Relaxed surfaces of ScLuBiPtB3C3 (R3)

Miller indices refer to the conventional cell with roughly a = 4.7 Å, c = 23.1 Å. A slab's termination, or an adsorbate's site, needn't be the most stable one. Unless it was free, the lattice is the bulk crystal's, which may come from another functional.

A (0001) slab (6 B, 2 Bi, 6 C, 2 Lu, 2 Pt and 2 Sc atoms), relaxed in r2SCAN with the first 10 atoms held:
20
Lattice="4.6932 0 0 -2.3466 4.0645 0 0 0 28.7592" pbc="T T F"
C 1.576 0.022 11.622
B 0.742 1.356 11.608
C 3.886 1.354 11.622
B -1.543 2.744 11.608
C 1.577 2.688 11.622
B 0.802 4.029 11.608
Sc 2.347 1.355 13.439
Bi 0 2.71 15.32
Pt 2.347 1.355 16.057
Lu 0 0 17.259
Bi 0 0 7.435
Pt 0 2.71 8.142
Lu 2.347 1.355 9.509
C 1.539 0 19.332
B 3.084 0 19.308
C -0.769 1.332 19.332
B 0.805 1.393 19.308
B -1.542 2.671 19.308
C 1.577 2.732 19.332
Sc 0 0 21.041

A (1 0 -1 10) slab (18 B, 6 Bi, 18 C, 6 Lu, 6 Pt and 6 Sc atoms), relaxed in r2SCAN with the first 23 atoms held:
60
Lattice="4.6932 0 0 0 15.5835 0 0 0 27.0227" pbc="T T F"
Bi 0 10.351 11.34
Pt 2.347 11.892 11.369
Sc 0 7.065 11.637
C 1.576 3.793 11.867
B 3.148 3.836 11.908
B 0.803 4.952 12.542
C 3.924 5.008 12.558
Lu 2.347 1.615 13.002
C 1.539 6.168 13.217
B 3.088 6.16 13.228
Bi 2.347 13.884 13.349
Pt 0 15.426 13.378
Sc 2.347 10.599 13.645
C 3.923 7.326 13.875
B 0.802 7.369 13.916
C 1.577 8.542 14.566
B 3.15 8.486 14.551
Lu 0 5.148 15.01
B 0.742 9.693 15.237
C 3.886 9.702 15.225
Bi 0 1.834 15.357
Pt 2.347 3.376 15.386
Sc 0 14.133 15.653
Sc 0.157 15.499 7.689
C 1.655 12.033 8.195
B 2.931 12.635 8.219
C 4.028 13.553 8.5
B 0.889 13.345 8.583
Bi 2.227 6.745 9.021
Lu 2.162 10.008 9.115
C 1.595 14.687 9.159
B 3.141 14.754 9.157
Pt 4.55 8.387 9.406
Sc 2.353 3.811 9.748
C 3.973 0.32 9.787
B 0.842 0.337 9.861
B 3.168 1.512 10.412
C 1.606 1.553 10.423
Lu 4.692 13.705 11.012
B 0.757 2.664 11.144
C 3.9 2.7 11.109
C 1.581 10.866 15.841
B 3.151 10.892 15.904
B 0.821 12.03 16.482
C 3.933 12.074 16.528
Lu 2.353 8.61 17.038
C 1.547 13.184 17.248
B 3.094 13.191 17.279
Bi 2.337 5.31 17.475
Pt 4.677 6.859 17.595
Sc 2.153 2.225 17.82
B 0.792 14.338 17.979
C 3.919 14.316 17.973
C 1.594 0.017 18.511
B 3.148 0.016 18.465
C 3.865 1.44 18.728
B 0.409 0.78 18.847
Lu 4.69 11.785 18.789
Pt 2.371 10.074 19.37
Bi 0.019 8.662 19.653

A (10-17) slab (15 B, 5 Bi, 15 C, 5 Lu, 5 Pt and 5 Sc atoms), relaxed in r2SCAN with the first 15 atoms held:
50
Lattice="4.6932 0 0 -2.3466 12.2161 0 0 0 27.2198" pbc="T T F"
C 1.539 7.913 11.904
B 3.088 7.903 11.914
C -0.77 8.948 12.744
B 0.802 8.984 12.791
Sc -2.347 12.214 13.055
Bi 0 3.287 13.302
Lu 0 6.613 13.505
Pt 2.347 4.803 13.585
B -1.543 9.981 13.601
C 1.577 10.033 13.625
C -0.807 11.069 14.466
B 0.742 11.059 14.476
C 1.576 12.103 15.306
B -1.545 12.139 15.353
Sc 2.347 3.153 15.617
Bi 2.103 9.146 7.899
C 3.951 2.366 7.959
B 0.543 2.96 8.036
Sc 2.437 6.134 8.105
C 1.637 3.858 8.402
Lu 4.348 0.181 8.495
B 3.189 3.657 8.457
Pt -0.301 10.751 8.523
C -0.781 4.838 9.265
B 0.77 4.868 9.295
C 1.606 5.814 10.199
B 3.179 5.82 10.269
Sc 0.007 9.042 10.439
Bi 2.172 0.079 10.803
Lu 2.269 3.441 10.908
Pt -0.156 1.622 10.973
B 0.815 6.83 11.061
C -0.751 6.861 11.093
Bi 2.324 6.403 15.878
B 3.161 0.932 16.122
Lu 2.333 9.763 16.111
C 1.582 0.975 16.17
Pt -0.01 7.906 16.356
B 0.739 1.962 17.081
C 3.888 1.959 17.051
C 1.566 2.932 17.979
B 3.133 2.965 17.972
Lu 2.313 0.414 18.377
Sc -0.223 6.334 18.459
B 0.796 4.093 18.715
Bi -0.012 9.483 18.725
Pt 2.338 10.81 18.665
C -0.762 4.085 18.754
B 2.737 4.764 19.229
C 1.506 5.447 19.24

A (01-18) slab (15 B, 5 Bi, 15 C, 5 Lu, 5 Pt and 5 Sc atoms), relaxed in r2SCAN with the first 17 atoms held:
50
Lattice="4.6932 0 0 0 13.2953 0 0 0 26.3612" pbc="T T F"
Pt 0 1.556 11.359
B 0.803 6.78 11.635
Sc 2.347 10.022 11.579
C 3.924 6.743 11.679
Bi 0 12.215 12.328
B 3.088 5.648 12.44
C 1.539 5.655 12.452
Lu 2.347 1.148 13.124
B 0.802 4.514 13.245
C 3.923 4.569 13.224
Pt 2.347 11.538 13.713
Sc 0 6.708 13.933
C 1.577 3.429 14.033
B 3.15 3.467 13.989
Bi 2.347 8.902 14.682
B 0.742 2.335 14.794
C 3.886 2.342 14.806
Bi 4.681 5.491 7.497
B 2.726 11.919 8.207
C 1.482 12.571 8.246
Lu 2.335 7.489 8.62
B 0.784 11.184 8.642
C 3.917 11.189 8.607
Pt 2.33 4.768 8.784
Sc 4.466 0.087 9.144
C 1.558 9.962 9.252
B 3.123 9.99 9.25
Bi 2.345 2.294 9.97
B 0.734 8.922 10.059
C 3.882 8.915 10.084
Lu 0.006 4.511 10.68
B 3.151 7.837 10.939
C 1.578 7.89 10.905
Lu 4.688 11.124 15.49
B 3.165 1.235 15.629
C 1.599 1.283 15.623
Pt 4.618 8.194 16.104
Sc 2.323 3.495 16.234
B 0.837 0.147 16.33
C 3.97 0.135 16.402
Bi 4.568 5.55 17.169
C 1.589 12.316 17.199
B 3.137 12.384 17.197
Lu 2.147 7.888 17.73
B 0.882 11.089 17.984
C 4.019 11.3 18.025
Pt 2.215 5.12 18.325
Sc 0.153 0.077 18.535
B 2.92 10.474 18.521
C 1.649 9.883 18.641
